Relaxed point defects in CaMgS2 (R-3m)

Each is one defect in a periodic cell, named by the atoms that it adds and removes. Nearby atoms may have rearranged, and its site needn't be the most stable one. Unless it was free, the lattice is the bulk crystal's, which may come from another functional.

One interstitial S atom (Ca12Mg12S25, charge -2), loosely relaxed in r2SCAN:
49
Lattice="-7.7106 2.2259 -6.2953 -1.9276 -7.7905 -6.2953 -9.6382 1.1129 6.2953" pbc="T T T"
Mg -9.558 -3.301 -9.487
S -9.706 -5.601 -8.073
S -5.792 -5.505 -7.965
S -7.661 -2.261 -7.963
S -11.532 -2.235 -8.015
Ca -7.864 -4.539 -6.381
Ca -15.417 -4.369 -6.363
Ca -11.616 -4.474 -6.331
Ca -19.252 -4.439 -6.272
Ca -3.876 -4.448 -6.276
Ca -9.58 -1.142 -6.296
Ca -5.786 -1.14 -6.265
S -3.954 -2.293 -4.989
S -13.455 -3.252 -4.656
S -11.506 0.033 -4.677
S -7.793 -6.799 -4.61
S -3.851 -6.669 -4.582
S -17.35 -3.341 -4.596
S -9.787 -3.349 -4.612
S -7.703 -0.001 -4.58
S -6.373 -3.675 -4.543
Mg -9.646 -5.569 -3.181
Mg -5.868 -5.619 -3.196
Mg -13.46 -5.441 -3.162
Mg -7.807 -2.272 -3.195
Mg -15.395 -2.209 -3.186
Mg -11.6 -2.186 -3.201
Mg -13.475 1.064 -3.201
Mg -9.66 1.102 -3.181
Mg -5.713 1.165 -3.19
Mg -3.777 -2.174 -2.755
S -13.469 -1.098 -1.907
S -9.655 -1.112 -1.755
S -11.575 2.212 -1.753
S -11.571 -4.456 -1.722
S -7.727 -4.463 -1.709
S -5.776 -1.077 -1.716
S -1.873 -1.078 -1.66
S -15.427 2.222 -1.72
Ca -9.561 -3.378 -0.069
Ca -5.758 -3.326 -0.045
Ca -7.756 -0.031 -0.035
Ca -3.853 0.065 0.003
Ca -11.632 -0.041 0.127
S -7.612 -2.236 1.638
S -9.613 1.127 1.705
S -11.044 -2.403 1.762
S -13.392 1.644 1.76
Mg -9.51 -1.145 3.136

One interstitial S atom (Ca12Mg12S25, charge -1, atomic moments summing to 0.6 μB), relaxed in r2SCAN:
49
Lattice="-7.7106 2.2259 -6.2953 -1.9276 -7.7905 -6.2953 -9.6382 1.1129 6.2953" pbc="T T T"
Mg -9.583 -3.285 -9.501
S -9.7 -5.596 -8.084
S -5.774 -5.524 -8.002
S -11.527 -2.224 -8.009
S -7.665 -2.234 -7.998
Ca -7.852 -4.531 -6.443
Ca -11.605 -4.475 -6.328
Ca -19.227 -4.426 -6.265
Ca -15.402 -4.378 -6.348
Ca -9.574 -1.138 -6.279
S -4.286 -2.516 -4.849
S -11.505 0.035 -4.656
S -7.776 -6.757 -4.617
S -3.842 -6.644 -4.592
S -9.745 -3.355 -4.619
S -17.326 -3.327 -4.591
S -13.456 -3.269 -4.634
S -7.681 0 -4.588
S -6.382 -3.662 -4.531
Mg -9.631 -5.564 -3.197
Mg -5.831 -5.638 -3.156
Mg -13.449 -5.464 -3.187
Mg -15.389 -2.204 -3.187
Mg -11.573 -2.193 -3.202
Mg -13.469 1.092 -3.197
Mg -9.655 1.108 -3.171
Mg -5.717 1.139 -3.203
Mg -7.815 -2.221 -3.149
Mg -3.722 -2.136 -2.687
S -13.46 -1.095 -1.86
S -11.524 -4.464 -1.748
S -7.71 -4.452 -1.702
S -9.668 -1.102 -1.736
S -5.768 -1.075 -1.71
S -11.573 2.2 -1.738
S -15.409 2.255 -1.739
S -1.842 -1.06 -1.645
Ca -13.429 -3.381 -0.088
Ca -9.56 -3.361 -0.054
Ca -15.413 0.052 -0.052
Ca -5.752 -3.322 -0.028
Ca -7.753 -0.018 -0.03
Ca -3.847 0.069 0.019
Ca -11.706 -0.083 0.134
S -11.159 -2.322 1.72
S -7.624 -2.227 1.66
S -9.635 1.115 1.688
S -13.388 1.498 1.721
Mg -9.519 -1.124 3.115

One interstitial Ca atom (Ca13Mg12S24, charge +2), loosely relaxed in r2SCAN:
49
Lattice="-7.7106 2.2259 -6.2953 -1.9276 -7.7905 -6.2953 -9.6382 1.1129 6.2953" pbc="T T T"
Mg -9.605 -3.4 -9.485
S -7.746 -2.291 -8.078
S -9.715 -5.633 -8.039
S -5.777 -5.571 -7.998
S -11.573 -2.433 -7.959
Ca -15.422 -4.49 -6.383
Ca -7.808 -4.549 -6.364
Ca -5.835 -1.218 -6.399
Ca -11.6 -4.58 -6.318
Ca -13.472 -1.183 -6.314
Ca -9.673 -1.215 -6.334
S -5.92 -3.503 -4.736
S -7.778 -0.088 -4.678
S -7.759 -6.735 -4.569
S -3.795 -6.714 -4.575
S -17.34 -3.392 -4.643
S -13.493 -3.39 -4.629
S -9.673 -3.429 -4.626
S -11.568 -0.115 -4.579
Mg -6.239 1.244 -3.359
Mg -13.021 -5.399 -3.308
Ca -3.861 -2.592 -3.312
Mg -5.811 -5.665 -3.154
Mg -9.584 -5.629 -3.168
Mg -15.409 -2.257 -3.204
Mg -11.528 -2.26 -3.171
Mg -7.779 -2.331 -3.248
Mg -13.53 1.019 -3.135
Mg -9.683 1.019 -3.15
Mg -3.851 0.078 -2.5
S -7.653 -4.493 -1.773
S -9.584 -1.176 -1.761
S -11.591 2.134 -1.757
S -11.466 -4.47 -1.725
S -13.495 -1.204 -1.749
S -5.753 -1.089 -1.72
S -1.948 -1.078 -1.71
S -15.446 2.156 -1.749
Ca -13.456 -3.416 -0.062
Ca -9.529 -3.403 -0.073
Ca -11.533 -0.1 -0.095
Ca -7.701 -0.066 -0.02
Ca -3.849 -0.058 0.361
S -13.52 1.051 1.505
S -11.428 -2.362 1.569
S -7.675 -2.298 1.674
S -9.604 1 1.659
Mg -9.584 -1.21 3.068
Ca -9.62 1.08 6.239

S in place of one Ca atom (Ca11Mg12S25, charge +2), loosely relaxed in r2SCAN:
48
Lattice="-7.7106 2.2259 -6.2953 -1.9276 -7.7905 -6.2953 -9.6382 1.1129 6.2953" pbc="T T T"
Mg -9.66 -3.392 -9.488
S -9.669 -5.581 -8.006
S -5.767 -5.558 -8.02
S -11.547 -2.183 -8.018
S -7.699 -2.212 -8.019
Ca -11.593 -4.457 -6.329
Ca -7.759 -4.479 -6.338
Ca -9.579 -1.15 -6.288
Ca -3.893 -4.47 -6.249
Ca -15.419 -4.417 -6.206
Ca -5.819 -1.135 -6.248
S -11.506 0.035 -4.696
S -3.879 -6.671 -4.584
S -5.883 -3.396 -4.621
S -17.363 -3.347 -4.582
S -7.718 -0.02 -4.586
S -7.757 -6.73 -4.549
S -13.438 -3.32 -4.526
S -9.707 -3.35 -4.549
Mg -13.572 -5.531 -3.261
Mg -9.564 -5.519 -3.263
Mg -4.092 -2.361 -3.286
Mg -11.554 -1.991 -3.292
Mg -13.284 1.007 -3.292
Mg -5.84 1.123 -3.193
Mg -9.571 1.154 -3.226
Mg -5.798 -5.602 -3.142
Mg -15.431 -2.23 -3.126
Mg -7.753 -2.22 -3.143
S -7.742 -4.47 -1.691
S -9.689 -1.176 -1.71
S -13.485 -1.105 -1.713
S -5.739 -1.115 -1.724
S -11.646 2.214 -1.708
S -11.552 -4.794 -1.516
S -1.615 -0.93 -1.537
S -15.712 2.41 -1.518
Ca -5.786 -3.339 -0.044
Ca -11.572 -0.004 0.002
Ca -7.73 -0.019 -0.034
Ca -3.859 0.073 0.008
Ca -9.607 -3.354 0.089
S -9.641 1.111 1.742
S -11.611 -2.199 1.754
S -7.666 -2.187 1.769
S -13.492 1.061 1.755
Mg -9.65 -1.198 3.033
S -9.622 1.12 5.786

S in place of one Ca atom (Ca11Mg12S25, charge -2), relaxed in r2SCAN:
48
Lattice="-7.7106 2.2259 -6.2953 -1.9276 -7.7905 -6.2953 -9.6382 1.1129 6.2953" pbc="T T T"
Mg -9.612 -3.343 -9.463
S -5.743 -5.601 -8.003
S -9.586 -5.538 -7.968
S -7.704 -2.18 -8.002
S -11.51 -2.13 -7.928
Ca -3.78 -4.607 -6.3
Ca -15.53 -4.442 -6.308
Ca -11.536 -4.407 -6.325
Ca -7.674 -4.419 -6.301
Ca -13.463 -1.102 -6.272
Ca -5.854 -1.007 -6.292
Ca -9.542 -0.965 -6.233
S -7.705 -6.641 -4.59
S -13.505 -3.335 -4.638
S -9.604 -3.311 -4.615
S -5.759 -3.344 -4.605
S -17.307 -3.311 -4.514
S -11.58 -0.007 -4.506
S -7.647 -0.123 -4.351
S -3.928 -6.571 -4.323
Mg -13.421 -5.466 -3.227
Mg -3.963 -2.286 -3.195
Mg -15.43 -2.244 -3.155
Mg -9.573 1.144 -3.155
Mg -5.781 1.137 -3.182
Mg -9.672 -5.578 -3.148
Mg -5.791 -5.55 -3.09
Mg -11.548 -2.222 -3.126
Mg -7.704 -2.242 -3.113
Mg -13.488 1.126 -3.11
S -1.865 -1.146 -2.256
S -11.536 -4.375 -1.843
S -15.358 2.209 -1.817
S -7.683 -4.431 -1.71
S -13.535 -1.142 -1.683
S -9.635 -1.121 -1.654
S -5.676 -1.115 -1.636
S -11.582 2.232 -1.642
S -1.244 -0.581 -0.371
Ca -9.685 -3.433 -0.018
Ca -11.58 -0.013 -0.002
Ca -7.665 0.002 -0.033
Ca -3.781 0.043 0.113
S -9.575 1.147 1.585
S -11.565 -2.259 1.658
S -7.703 -2.244 1.655
S -13.52 1.128 1.657
Mg -9.475 -1.125 3.065

S in place of one Ca atom (Ca11Mg12S25, charge -4), relaxed in r2SCAN:
48
Lattice="-7.7106 2.2259 -6.2953 -1.9276 -7.7905 -6.2953 -9.6382 1.1129 6.2953" pbc="T T T"
Mg -9.644 -3.882 -10.024
S -9.624 -5.571 -8.032
S -5.657 -5.646 -7.907
S -11.644 -2.156 -7.901
S -7.608 -2.163 -7.922
Ca -7.628 -4.438 -6.359
Ca -9.563 -1.032 -6.364
Ca -3.619 -4.827 -6.264
Ca -15.602 -4.47 -6.271
Ca -11.579 -4.425 -6.346
Ca -5.805 -1.024 -6.262
S -13.504 -3.312 -4.723
S -9.557 -3.302 -4.75
S -7.789 -6.659 -4.642
S -5.759 -3.322 -4.585
S -11.592 0.009 -4.594
S -7.722 -0.067 -4.479
S -4.334 -6.655 -4.204
S -16.889 -3.301 -4.208
Mg -11.531 -2.115 -3.308
Mg -9.728 -5.601 -3.174
Mg -7.733 -2.199 -3.188
Mg -5.763 1.095 -3.176
Mg -13.424 -5.572 -3.118
Mg -3.839 -2.313 -3.138
Mg -13.533 1.145 -3.138
Mg -9.655 1.101 -3.142
Mg -5.96 -5.462 -3.02
Mg -15.226 -2.137 -3.032
S -11.544 -4.17 -2.184
S -1.99 -1.185 -1.859
S -15.373 2.178 -1.833
S -7.795 -4.433 -1.719
S -13.467 -1.117 -1.67
S -9.652 -1.124 -1.696
S -5.765 -1.092 -1.67
S -11.672 2.157 -1.557
Ca -9.863 -3.709 0.017
Ca -5.849 -3.315 -0.004
Ca -11.586 -0.097 0.045
Ca -7.728 -0.029 -0.027
Ca -3.679 -0.029 0.011
S -11.57 -5.809 0.296
S -9.658 1.083 1.636
S -11.546 -2.311 1.742
S -7.74 -2.228 1.664
S -13.495 1.096 1.716
Mg -9.624 -1.149 3.198

S in place of one Ca atom (Ca11Mg12S25, charge +1, atomic moments summing to 0.7 μB), relaxed in r2SCAN:
48
Lattice="-7.7106 2.2259 -6.2953 -1.9276 -7.7905 -6.2953 -9.6382 1.1129 6.2953" pbc="T T T"
Mg -9.681 -3.389 -9.47
S -9.66 -5.576 -7.987
S -5.778 -5.562 -8.012
S -11.575 -2.235 -7.997
S -7.708 -2.219 -8.012
Ca -11.59 -4.458 -6.312
Ca -7.732 -4.462 -6.312
Ca -9.593 -1.071 -6.346
Ca -3.903 -4.483 -6.245
Ca -15.417 -4.416 -6.219
Ca -5.835 -1.138 -6.245
S -11.519 0.028 -4.675
S -7.729 -6.719 -4.564
S -3.877 -6.672 -4.573
S -5.829 -3.366 -4.579
S -9.684 -3.332 -4.563
S -7.717 -0.019 -4.573
S -17.298 -3.309 -4.493
S -13.435 -3.344 -4.503
Mg -9.555 -5.515 -3.285
Mg -11.54 -2.009 -3.293
Mg -13.293 1.028 -3.293
Mg -13.605 -5.669 -3.207
Mg -3.926 -2.265 -3.161
Mg -5.848 1.103 -3.175
Mg -9.562 1.159 -3.225
Mg -5.761 -5.592 -3.146
Mg -15.393 -2.208 -3.095
Mg -7.725 -2.192 -3.147
S -2.018 -1.162 -1.828
S -7.748 -4.472 -1.689
S -9.692 -1.168 -1.709
S -13.483 -1.104 -1.713
S -5.798 -1.113 -1.703
S -11.641 2.208 -1.707
S -11.546 -4.793 -1.559
S -15.709 2.413 -1.559
S -11.293 -6.521 -0.426
Ca -5.79 -3.341 -0.029
Ca -11.585 -0.011 0.002
Ca -7.729 -0.016 -0.017
Ca -3.798 0.02 -0.05
Ca -9.605 -3.353 0.077
S -11.597 -2.268 1.671
S -13.546 1.108 1.671
S -9.642 1.11 1.718
S -7.686 -2.173 1.792
Mg -9.786 -1.156 3.088

S in place of one Ca atom (Ca11Mg12S25, charge -1, atomic moments summing to 0.7 μB), relaxed in r2SCAN:
48
Lattice="-7.7106 2.2259 -6.2953 -1.9276 -7.7905 -6.2953 -9.6382 1.1129 6.2953" pbc="T T T"
Mg -9.585 -3.344 -9.465
S -5.73 -5.594 -7.992
S -9.598 -5.54 -7.984
S -11.531 -2.165 -7.977
S -7.71 -2.17 -7.989
Ca -15.523 -4.441 -6.304
Ca -11.543 -4.422 -6.328
Ca -7.676 -4.434 -6.311
Ca -9.604 -1.066 -6.223
S -7.698 -6.658 -4.605
S -13.499 -3.322 -4.645
S -9.613 -3.335 -4.61
S -5.78 -3.333 -4.613
S -17.3 -3.312 -4.509
S -11.585 -0.008 -4.542
S -3.895 -6.598 -4.412
S -7.664 -0.069 -4.419
Mg -13.411 -5.418 -3.233
Mg -3.973 -2.291 -3.208
Mg -15.428 -2.231 -3.164
Mg -5.763 1.164 -3.17
Mg -9.678 -5.587 -3.126
Mg -5.812 -5.558 -3.129
Mg -7.726 -2.253 -3.13
Mg -11.559 -2.233 -3.132
Mg -13.498 1.123 -3.128
Mg -9.604 1.135 -3.132
S -1.849 -1.09 -2.076
S -11.555 -4.383 -1.807
S -15.356 2.204 -1.804
S -7.696 -4.442 -1.726
S -13.52 -1.129 -1.699
S -9.63 -1.122 -1.677
S -5.715 -1.109 -1.684
S -11.572 2.24 -1.678
S -1.117 -0.626 -0.217
Ca -13.435 -3.415 -0.003
Ca -9.68 -3.433 -0.008
Ca -5.772 -3.33 -0.008
Ca -11.569 0 -0.011
Ca -7.674 0.007 -0.034
Ca -15.455 0.091 -0.005
Ca -3.806 0.014 0.078
S -7.699 -2.238 1.648
S -9.593 1.139 1.618
S -11.553 -2.21 1.71
S -13.474 1.117 1.711
Mg -9.462 -1.118 3.065

S in place of one Ca atom (Ca11Mg12S25, charge -3, atomic moments summing to 0.6 μB), relaxed in r2SCAN:
48
Lattice="-7.7106 2.2259 -6.2953 -1.9276 -7.7905 -6.2953 -9.6382 1.1129 6.2953" pbc="T T T"
Mg -9.637 -3.483 -9.58
S -9.617 -5.596 -7.953
S -5.692 -5.628 -7.952
S -7.678 -2.21 -7.971
S -11.574 -2.2 -7.922
Ca -3.725 -4.67 -6.272
Ca -15.567 -4.476 -6.266
Ca -7.641 -4.464 -6.326
Ca -11.574 -4.448 -6.294
Ca -9.567 -1.036 -6.327
Ca -5.828 -1.045 -6.285
S -13.528 -3.326 -4.689
S -9.557 -3.31 -4.712
S -7.711 -6.694 -4.63
S -5.758 -3.343 -4.583
S -11.577 0.015 -4.591
S -7.716 -0.029 -4.499
S -17.121 -3.339 -4.299
S -4.11 -6.654 -4.205
Mg -11.546 -2.101 -3.258
Mg -9.648 -5.633 -3.193
Mg -7.716 -2.196 -3.187
Mg -5.793 1.087 -3.16
Mg -13.442 -5.627 -3.108
Mg -3.866 -2.282 -3.143
Mg -15.321 -2.22 -3.11
Mg -13.531 1.114 -3.142
Mg -9.613 1.103 -3.11
Mg -5.891 -5.554 -3.036
S -11.514 -4.254 -2.197
S -2.002 -1.222 -1.868
S -15.367 2.167 -1.821
S -7.754 -4.458 -1.722
S -13.502 -1.146 -1.691
S -9.648 -1.145 -1.692
S -5.745 -1.105 -1.667
S -11.645 2.167 -1.582
S -11.76 -5.672 -0.044
Ca -9.85 -3.664 -0.008
Ca -5.817 -3.331 -0.012
Ca -11.587 -0.078 0.022
Ca -7.704 -0.061 -0.005
Ca -3.594 0.005 0.023
S -9.642 1.058 1.643
S -11.552 -2.293 1.718
S -7.746 -2.272 1.666
S -13.507 1.089 1.7
Mg -9.623 -1.125 3.179

S in place of one Mg atom (Ca12Mg11S25, charge +2), relaxed in r2SCAN:
48
Lattice="-7.7106 2.2259 -6.2953 -1.9276 -7.7905 -6.2953 -9.6382 1.1129 6.2953" pbc="T T T"
Mg -9.637 -3.342 -9.446
S -9.631 -5.564 -8.021
S -5.755 -5.568 -7.999
S -11.576 -2.216 -8.005
S -7.695 -2.197 -7.997
Ca -15.402 -4.452 -6.255
Ca -11.58 -4.444 -6.347
Ca -7.694 -4.443 -6.343
Ca -3.868 -4.442 -6.266
Ca -13.482 -1.112 -6.27
Ca -9.639 -1.092 -6.331
Ca -5.778 -1.139 -6.26
Ca -7.729 2.218 -6.252
S -3.886 -6.675 -4.596
S -5.792 -3.352 -4.579
S -17.353 -3.344 -4.574
S -13.477 -3.34 -4.579
S -11.561 0.003 -4.602
S -7.72 -0.031 -4.599
S -7.838 -6.605 -4.501
S -9.634 -3.482 -4.507
S -9.644 -5.584 -3.156
Mg -15.423 -2.23 -3.158
Mg -11.585 -2.192 -3.152
Mg -7.689 -2.203 -3.151
Mg -3.852 -2.225 -3.152
Mg -13.469 1.07 -3.152
Mg -5.781 1.112 -3.152
Mg -13.529 -5.562 -3.145
Mg -5.747 -5.561 -3.146
Mg -9.635 1.114 -3.145
S -11.453 -4.523 -1.792
S -7.814 -4.516 -1.797
S -15.424 2.369 -1.796
S -13.501 -1.116 -1.7
S -9.644 -1.124 -1.722
S -5.781 -1.129 -1.706
S -1.911 -1.105 -1.727
S -11.579 2.222 -1.72
Ca -7.713 -0.02 -0.052
Ca -9.629 -3.328 0.037
Ca -11.579 -0.011 -0.042
Ca -3.833 -0.015 -0.039
S -11.559 -2.208 1.7
S -7.701 -2.216 1.715
S -13.469 1.106 1.697
S -9.503 1.186 1.803
Mg -9.653 -1.151 3.148

S in place of one Mg atom (Ca12Mg11S25, charge -4), loosely relaxed in r2SCAN:
48
Lattice="-7.7106 2.2259 -6.2953 -1.9276 -7.7905 -6.2953 -9.6382 1.1129 6.2953" pbc="T T T"
Mg -9.604 -3.371 -9.455
S -9.687 -5.606 -7.963
S -5.907 -5.532 -7.982
S -7.742 -2.37 -7.98
S -11.43 -2.23 -7.995
Ca -15.57 -4.352 -6.594
Ca -9.555 -1.07 -6.324
Ca -11.568 -4.465 -6.216
Ca -7.807 -4.523 -6.183
Ca -3.978 -4.408 -6.191
Ca -5.795 -1.259 -6.193
Ca -13.318 -1.022 -6.17
S -13.569 -3.34 -4.662
S -7.588 -6.798 -4.643
S -3.802 -6.692 -4.58
S -9.667 -3.193 -4.645
S -7.685 0.031 -4.575
S -17.372 -3.363 -4.549
S -5.816 -3.366 -4.539
S -11.466 0.047 -4.547
Mg -13.517 -5.545 -3.233
Mg -15.454 -2.253 -3.16
Mg -9.597 1.128 -3.157
Mg -5.781 1.142 -3.16
Mg -5.79 -5.587 -3.13
Mg -11.585 -2.303 -3.147
Mg -7.727 -2.231 -3.128
Mg -3.842 -2.232 -3.122
Mg -13.571 1.117 -3.146
S -9.584 -5.55 -1.947
S -1.928 -1.123 -1.768
S -12.123 -4.224 -1.685
S -13.496 -1.127 -1.746
S -9.619 -1.109 -1.722
S -5.708 -1.009 -1.703
S -15.499 1.606 -1.681
S -11.549 2.231 -1.726
S -7.13 -4.124 -1.645
Ca -11.38 -6.586 -0.369
Ca -9.613 -3.536 -0.309
Ca -11.604 -0.032 -0.053
Ca -3.767 0.036 -0.028
Ca -7.712 -0.013 0.079
S -7.742 -2.306 1.63
S -9.764 1.027 1.617
S -11.56 -2.259 1.681
S -13.509 1.113 1.679
Mg -9.625 -1.163 3.064

S in place of one Mg atom (Ca12Mg11S25, charge +1, atomic moments summing to 0.7 μB), relaxed in r2SCAN:
48
Lattice="-7.7106 2.2259 -6.2953 -1.9276 -7.7905 -6.2953 -9.6382 1.1129 6.2953" pbc="T T T"
Mg -9.641 -3.332 -9.446
S -9.63 -5.561 -8.017
S -5.758 -5.57 -8.006
S -11.529 -2.227 -7.981
S -7.699 -2.195 -8.006
Ca -11.584 -4.492 -6.308
Ca -3.86 -4.461 -6.292
Ca -15.397 -4.411 -6.285
Ca -7.692 -4.439 -6.337
Ca -9.625 -1.107 -6.306
Ca -5.788 -1.125 -6.284
Ca -7.729 2.22 -6.263
Ca -13.429 -1.079 -6.23
S -3.886 -6.675 -4.588
S -17.355 -3.344 -4.581
S -13.468 -3.346 -4.565
S -5.774 -3.34 -4.591
S -11.532 0.019 -4.572
S -7.715 -0.027 -4.591
S -7.834 -6.583 -4.485
S -9.61 -3.486 -4.5
Mg -13.516 -5.608 -3.198
S -9.615 -5.591 -3.16
Mg -15.428 -2.23 -3.169
Mg -3.853 -2.227 -3.151
Mg -5.777 1.105 -3.151
Mg -5.747 -5.514 -3.091
Mg -11.567 -2.228 -3.148
Mg -7.655 -2.23 -3.1
Mg -13.485 1.094 -3.148
Mg -9.63 1.116 -3.134
S -11.46 -4.54 -1.799
S -15.44 2.376 -1.813
S -13.527 -1.132 -1.729
S -9.644 -1.138 -1.738
S -5.768 -1.085 -1.686
S -1.93 -1.118 -1.711
S -11.59 2.233 -1.735
S -7.556 -4.365 -1.621
Ca -11.627 -0.037 -0.071
Ca -9.595 -3.343 0.004
Ca -7.759 -0.001 -0.019
Ca -3.839 0 -0.02
S -9.787 1.024 1.617
S -11.579 -2.256 1.681
S -7.702 -2.203 1.728
S -13.522 1.114 1.681
Mg -9.693 -1.116 3.088

S in place of one Mg atom (Ca12Mg11S25, charge -3, atomic moments summing to 0.6 μB), relaxed in r2SCAN:
48
Lattice="-7.7106 2.2259 -6.2953 -1.9276 -7.7905 -6.2953 -9.6382 1.1129 6.2953" pbc="T T T"
Mg -9.624 -3.373 -9.448
S -9.689 -5.604 -7.972
S -5.892 -5.551 -7.995
S -7.748 -2.346 -7.995
S -11.48 -2.234 -8.005
Ca -15.52 -4.417 -6.481
Ca -9.588 -1.077 -6.325
Ca -11.56 -4.467 -6.213
Ca -7.8 -4.515 -6.197
Ca -3.968 -4.423 -6.237
Ca -5.806 -1.244 -6.235
Ca -13.349 -1.039 -6.185
S -7.587 -6.786 -4.65
S -3.8 -6.698 -4.599
S -17.369 -3.362 -4.556
S -5.806 -3.364 -4.558
S -13.564 -3.346 -4.647
S -9.659 -3.197 -4.645
S -7.692 0.044 -4.599
S -11.498 0.029 -4.547
Mg -13.525 -5.565 -3.22
Mg -5.772 -5.615 -3.161
Mg -15.456 -2.255 -3.152
Mg -11.574 -2.303 -3.154
Mg -7.737 -2.196 -3.166
Mg -13.562 1.132 -3.153
Mg -9.611 1.12 -3.162
Mg -5.794 1.128 -3.152
Mg -3.851 -2.234 -3.133
S -9.326 -5.431 -1.962
S -1.923 -1.121 -1.757
S -12.023 -4.297 -1.694
S -7.22 -4.166 -1.682
S -13.507 -1.128 -1.746
S -9.627 -1.116 -1.72
S -5.738 -1.045 -1.711
S -15.519 1.729 -1.693
S -11.555 2.224 -1.719
Ca -11.384 -6.584 -0.289
Ca -9.644 -3.473 -0.207
Ca -11.603 -0.034 -0.041
Ca -3.787 0.009 -0.031
Ca -7.713 -0.006 0.082
S -7.747 -2.303 1.646
S -9.758 1.033 1.638
S -11.576 -2.269 1.679
S -13.523 1.105 1.679
Mg -9.65 -1.161 3.071

Ca in place of one S atom (Ca13Mg12S23, charge +2), relaxed in r2SCAN:
48
Lattice="-7.7106 2.2259 -6.2953 -1.9276 -7.7905 -6.2953 -9.6382 1.1129 6.2953" pbc="T T T"
Mg -9.546 -2.656 -9.428
Ca -9.72 -5.535 -9.141
S -5.742 -5.562 -7.958
S -11.535 -2.241 -8.003
S -7.676 -2.186 -7.947
Ca -15.43 -4.446 -6.286
Ca -9.637 -1.112 -6.251
Ca -5.759 -1.11 -6.264
Ca -7.707 -4.459 -6.207
Ca -11.55 -4.433 -6.2
S -11.74 -0.107 -4.683
S -13.538 -3.365 -4.567
S -7.688 -6.699 -4.536
S -3.839 -6.7 -4.534
S -17.42 -3.352 -4.459
S -9.636 -3.308 -4.536
S -5.766 -3.326 -4.547
S -7.729 0.064 -4.484
Mg -10.214 0.743 -3.173
Mg -13.403 -5.568 -3.131
Mg -9.622 -5.557 -3.144
Mg -5.796 -5.563 -3.143
Mg -11.631 -2.316 -3.136
Mg -15.385 -2.203 -3.111
Mg -7.713 -2.249 -3.127
Mg -3.855 -2.226 -3.138
Mg -5.229 0.839 -3.107
Mg -13.601 1.101 -3.143
S -7.733 -4.471 -1.704
S -11.563 -4.444 -1.679
S -13.479 -1.096 -1.701
S -9.62 -1.135 -1.707
S -5.771 -1.125 -1.696
S -1.944 -1.127 -1.701
S -15.412 2.228 -1.673
S -11.544 2.251 -1.723
Ca -11.489 0.06 -0.063
Ca -5.859 -3.393 -0.048
Ca -13.488 -3.314 0.016
Ca -9.638 -3.349 0.005
Ca -3.859 -0.006 0.038
Ca -7.684 0.005 0.07
S -11.552 -2.055 1.613
S -13.367 1.062 1.637
S -7.754 -2.249 1.725
S -9.608 1.13 1.748
Mg -9.583 -1.016 3.158
Ca -9.658 1.109 6.227

Ca in place of one S atom (Ca13Mg12S23, charge +4), loosely relaxed in r2SCAN:
48
Lattice="-7.7106 2.2259 -6.2953 -1.9276 -7.7905 -6.2953 -9.6382 1.1129 6.2953" pbc="T T T"
Mg -9.522 -2.651 -9.512
Ca -9.765 -5.541 -9.098
S -11.47 -2.332 -8.004
S -5.868 -5.551 -7.919
S -7.717 -2.283 -7.904
Ca -15.443 -4.452 -6.331
Ca -9.643 -1.11 -6.27
Ca -11.702 -4.33 -6.056
Ca -7.553 -4.364 -6.015
S -11.778 -0.13 -4.711
S -7.7 -6.7 -4.568
S -9.641 -3.315 -4.565
S -3.817 -6.723 -4.526
S -13.626 -3.348 -4.528
S -5.686 -3.284 -4.475
S -7.737 0.109 -4.459
S -17.483 -3.392 -4.391
Mg -10.221 0.735 -3.286
Mg -3.789 -2.183 -3.157
Mg -5.215 0.858 -3.221
Mg -13.416 -5.583 -3.141
Mg -9.621 -5.556 -3.146
Mg -5.757 -5.573 -3.116
Mg -11.677 -2.297 -3.131
Mg -15.429 -2.23 -3.052
Mg -7.7 -2.213 -3.104
Mg -13.608 1.05 -3.146
S -7.735 -4.471 -1.728
S -11.579 -4.446 -1.712
S -13.476 -1.094 -1.698
S -1.936 -1.12 -1.723
S -9.543 -1.046 -1.714
S -5.813 -1.024 -1.7
S -15.416 2.215 -1.706
S -11.404 2.267 -1.73
Ca -5.868 -3.399 -0.091
Ca -11.474 0.061 -0.104
Ca -9.659 -3.366 -0.034
Ca -13.472 -3.309 -0.004
Ca -15.383 0.013 0.013
Ca -3.864 -0.013 0.018
Ca -7.679 -0.185 0.219
S -11.528 -2.038 1.582
S -13.328 1.071 1.6
S -9.563 1.157 1.679
S -7.784 -2.334 1.765
Mg -9.606 -1.013 3.146
Ca -9.653 1.113 6.206

Ca in place of one S atom (Ca13Mg12S23, charge -2), loosely relaxed in r2SCAN:
48
Lattice="-7.7106 2.2259 -6.2953 -1.9276 -7.7905 -6.2953 -9.6382 1.1129 6.2953" pbc="T T T"
Ca -9.69 -5.598 -9.42
Mg -9.566 -2.769 -9.063
S -5.471 -5.475 -7.984
S -11.749 -2.101 -8.003
S -7.477 -2.004 -7.987
Ca -11.493 -4.505 -6.575
Ca -7.737 -4.468 -6.551
Ca -9.657 -1.183 -6.26
Ca -15.464 -4.417 -6.217
Ca -13.554 -1.149 -6.234
S -7.766 -6.656 -4.614
S -3.945 -6.666 -4.612
S -13.451 -3.376 -4.605
S -9.648 -3.395 -4.614
S -5.813 -3.357 -4.636
S -7.735 -0.084 -4.615
S -11.642 -0.043 -4.583
S -17.326 -3.318 -4.539
Mg -13.361 -5.554 -3.151
Mg -9.611 -5.547 -3.166
Mg -5.871 -5.543 -3.189
Mg -11.585 -2.354 -3.162
Mg -7.735 -2.31 -3.189
Mg -13.617 1.161 -3.163
Mg -3.915 -2.261 -3.141
Mg -15.325 -2.169 -3.126
Mg -10.202 0.799 -2.784
Mg -5.253 0.887 -2.763
S -11.537 -4.493 -1.672
S -7.739 -4.467 -1.698
S -9.74 -1.4 -1.698
S -5.764 -1.336 -1.705
S -13.433 -1.077 -1.686
S -1.97 -1.138 -1.693
S -15.447 2.274 -1.673
S -11.875 2.287 -1.695
Ca -7.721 0.094 -0.281
Ca -0.055 -0.029 -0.071
Ca -3.927 0.019 0.034
Ca -11.458 0.064 0.01
Ca -9.627 -3.386 0.074
Ca -13.423 -3.297 0.083
Ca -15.349 0.038 0.078
S -7.72 -2.169 1.69
S -9.579 1.148 1.716
S -11.53 -2.135 1.755
S -13.399 1.097 1.754
Mg -9.562 -1.004 3.143
